Relaxed structures: Fm-3m LiCl(100) on I4/mmm Ba2ZrO4(001)

5 cells of LiCl(100) on 4 of Ba2ZrO4(001), with [031] along [010]; the film is strained by +4.1% and +4.1% in the plane and −2.4% along its normal. The learned potential PET-MAD placed the film on the substrate, for up to three pairs of terminations. DFT then relaxed up to 6 Å on each side of the interface, with the rest of the substrate held and the rest of the film rigid, and the same atoms of each slab alone.

The interface (24 Ba, 40 Cl, 40 Li, 48 O and 12 Zr atoms), relaxed in r2SCAN+rVV10:
164
Lattice="8.3632 0 0 0 8.3632 0 0 0 51.2" pbc="T T F"
O 4.17 0.004 6.633
O 8.352 0.004 6.633
O 4.17 4.186 6.633
O 8.352 4.186 6.633
Ba 2.094 2.093 6.751
Ba 6.276 2.093 6.751
Ba 2.094 6.275 6.751
Ba 6.276 6.275 6.751
Zr 4.179 0.002 8.697
Zr 8.36 0.002 8.697
O 4.175 2.093 8.703
O 8.357 2.093 8.703
O 2.086 4.179 8.7
Zr 4.179 4.184 8.697
O 6.268 4.179 8.7
Zr 8.36 4.184 8.697
O 4.175 6.275 8.703
O 8.357 6.275 8.703
O 2.086 8.36 8.7
O 6.268 8.36 8.7
Ba 2.088 2.091 10.706
Ba 6.269 2.091 10.706
Ba 2.088 6.273 10.706
Ba 6.269 6.273 10.706
O 4.176 0.008 10.847
O 8.358 0.008 10.847
O 4.176 4.19 10.847
O 8.358 4.19 10.847
O 2.091 2.091 13.31
O 6.272 2.091 13.31
O 2.091 6.272 13.31
O 6.272 6.272 13.31
Ba 0 0 13.447
Ba 4.182 0 13.447
Ba 0 4.182 13.447
Ba 4.182 4.182 13.447
O 2.091 0 15.429
O 6.272 0 15.429
O 0 2.091 15.429
Zr 2.091 2.091 15.429
O 4.182 2.091 15.429
Zr 6.272 2.091 15.429
O 2.091 4.182 15.429
O 6.272 4.182 15.429
O 0 6.272 15.429
Zr 2.091 6.272 15.429
O 4.182 6.272 15.429
Zr 6.272 6.272 15.429
Ba 0 0 17.411
Ba 4.182 0 17.411
Ba 0 4.182 17.411
Ba 4.182 4.182 17.411
O 2.091 2.091 17.548
O 6.272 2.091 17.548
O 2.091 6.272 17.548
O 6.272 6.272 17.548
O 4.122 0.037 20.032
O 0.034 0.059 20.031
O 0.072 4.148 20.029
O 4.147 4.109 20.032
Ba 6.274 6.272 20.148
Ba 2.093 2.09 20.162
Ba 6.271 2.088 20.158
Ba 2.091 6.271 20.159
O 4.165 6.259 22.049
O 6.263 0.021 22.058
Zr 8.362 0.009 22.148
Zr 0.013 4.183 22.147
O 6.286 4.158 22.05
O 0.019 6.282 22.056
O 2.082 0.014 22.245
O 0.024 2.099 22.243
Zr 4.186 4.168 22.15
Zr 4.171 8.359 22.151
O 4.162 2.078 22.255
O 2.103 4.163 22.25
Ba 6.275 6.27 23.959
Ba 2.078 2.092 24.225
Ba 6.279 2.092 24.152
O 4.357 4.264 24.237
O 8.285 4.335 24.235
Ba 2.091 6.271 24.153
O 4.261 8.185 24.24
O 8.208 8.286 24.238
Li 4.407 4.241 26.097
Li 8.28 4.412 26.105
Li 4.237 8.154 26.095
Li 8.147 8.279 26.105
Cl 4.506 1.958 26.817
Cl 8.063 2.215 26.817
Cl 2.227 4.487 26.81
Cl 1.968 8.044 26.826
Cl 6.373 6.228 26.928
Li 2.099 2.089 27.532
Cl 7.152 0.385 29.642
Cl 5.475 3.762 29.644
Li 6.324 6.253 29.634
Cl 3.826 7.093 29.633
Li 4.799 1.289 29.711
Cl 2.131 2.076 29.734
Li 7.823 2.863 29.711
Li 2.918 4.745 29.716
Cl 0.45 5.416 29.653
Li 1.345 7.77 29.707
Li 7.15 0.402 32.139
Cl 4.641 1.238 32.139
Li 2.132 2.075 32.139
Cl 7.986 2.911 32.139
Li 5.477 3.747 32.139
Cl 2.968 4.583 32.139
Li 0.459 5.42 32.139
Cl 6.314 6.256 32.139
Li 3.805 7.093 32.139
Cl 1.296 7.929 32.139
Cl 7.15 0.402 34.62
Li 4.641 1.238 34.62
Cl 2.132 2.075 34.62
Li 7.986 2.911 34.62
Cl 5.477 3.747 34.62
Li 2.968 4.583 34.62
Cl 0.459 5.42 34.62
Li 6.314 6.256 34.62
Cl 3.805 7.093 34.62
Li 1.296 7.929 34.62
Li 7.15 0.402 37.1
Cl 4.641 1.238 37.1
Li 2.132 2.075 37.1
Cl 7.986 2.911 37.1
Li 5.477 3.747 37.1
Cl 2.968 4.583 37.1
Li 0.459 5.42 37.1
Cl 6.314 6.256 37.1
Li 3.805 7.093 37.1
Cl 1.296 7.929 37.1
Cl 7.15 0.402 39.581
Li 4.641 1.238 39.581
Cl 2.132 2.075 39.581
Li 7.986 2.911 39.581
Cl 5.477 3.747 39.581
Li 2.968 4.583 39.581
Cl 0.459 5.42 39.581
Li 6.314 6.256 39.581
Cl 3.805 7.093 39.581
Li 1.296 7.929 39.581
Cl 4.638 1.235 42.036
Cl 7.984 2.908 42.036
Cl 2.966 4.58 42.036
Cl 6.311 6.253 42.036
Cl 1.293 7.926 42.036
Li 7.165 0.41 42.096
Li 2.147 2.083 42.096
Li 5.493 3.756 42.096
Li 0.475 5.428 42.096
Li 3.82 7.101 42.096
Li 4.646 1.242 44.415
Li 7.991 2.914 44.415
Li 2.973 4.587 44.415
Li 6.319 6.26 44.415
Li 1.301 7.932 44.415
Cl 7.151 0.399 44.589
Cl 2.133 2.072 44.589
Cl 5.478 3.744 44.589
Cl 0.46 5.417 44.589
Cl 3.805 7.09 44.589

The strained slab of Fm-3m LiCl(100) alone (40 Cl and 40 Li atoms), relaxed in r2SCAN+rVV10:
80
Lattice="8.3632 0 0 0 8.3632 0 0 0 30.72" pbc="T T F"
Cl 4.637 1.24 6.633
Cl 7.981 2.903 6.634
Cl 2.967 4.578 6.633
Cl 6.317 6.247 6.634
Cl 1.297 7.93 6.635
Li 7.201 0.402 6.814
Li 2.175 2.058 6.812
Li 5.485 3.729 6.81
Li 0.457 5.395 6.812
Li 3.828 7.079 6.811
Li 4.646 1.242 9.121
Li 7.997 2.9 9.117
Li 2.972 4.576 9.12
Li 6.318 6.249 9.12
Li 1.309 7.926 9.116
Cl 7.152 0.401 9.184
Cl 2.132 2.07 9.184
Cl 5.474 3.745 9.184
Cl 0.461 5.413 9.184
Cl 3.806 7.091 9.184
Li 7.152 0.4 11.637
Cl 4.643 1.236 11.637
Li 2.134 2.072 11.637
Cl 7.988 2.909 11.637
Li 5.479 3.745 11.637
Cl 2.97 4.581 11.637
Li 0.461 5.418 11.637
Cl 6.315 6.254 11.637
Li 3.807 7.09 11.637
Cl 1.298 7.927 11.637
Cl 7.152 0.4 14.118
Li 4.643 1.236 14.118
Cl 2.134 2.072 14.118
Li 7.988 2.909 14.118
Cl 5.479 3.745 14.118
Li 2.97 4.581 14.118
Cl 0.461 5.418 14.118
Li 6.315 6.254 14.118
Cl 3.807 7.09 14.118
Li 1.298 7.927 14.118
Li 7.152 0.4 16.598
Cl 4.643 1.236 16.598
Li 2.134 2.072 16.598
Cl 7.988 2.909 16.598
Li 5.479 3.745 16.598
Cl 2.97 4.581 16.598
Li 0.461 5.418 16.598
Cl 6.315 6.254 16.598
Li 3.807 7.09 16.598
Cl 1.298 7.927 16.598
Cl 7.152 0.4 19.079
Li 4.643 1.236 19.079
Cl 2.134 2.072 19.079
Li 7.988 2.909 19.079
Cl 5.479 3.745 19.079
Li 2.97 4.581 19.079
Cl 0.461 5.418 19.079
Li 6.315 6.254 19.079
Cl 3.807 7.09 19.079
Li 1.298 7.927 19.079
Cl 4.64 1.233 21.534
Cl 7.985 2.906 21.534
Cl 2.967 4.578 21.534
Cl 6.313 6.251 21.534
Cl 1.295 7.924 21.534
Li 7.167 0.408 21.594
Li 2.149 2.081 21.594
Li 5.495 3.754 21.594
Li 0.477 5.426 21.594
Li 3.822 7.099 21.594
Li 4.648 1.24 23.913
Li 7.993 2.912 23.913
Li 2.975 4.585 23.913
Li 6.32 6.257 23.913
Li 1.302 7.93 23.913
Cl 7.152 0.397 24.087
Cl 2.135 2.07 24.087
Cl 5.48 3.742 24.087
Cl 0.462 5.415 24.087
Cl 3.807 7.088 24.087
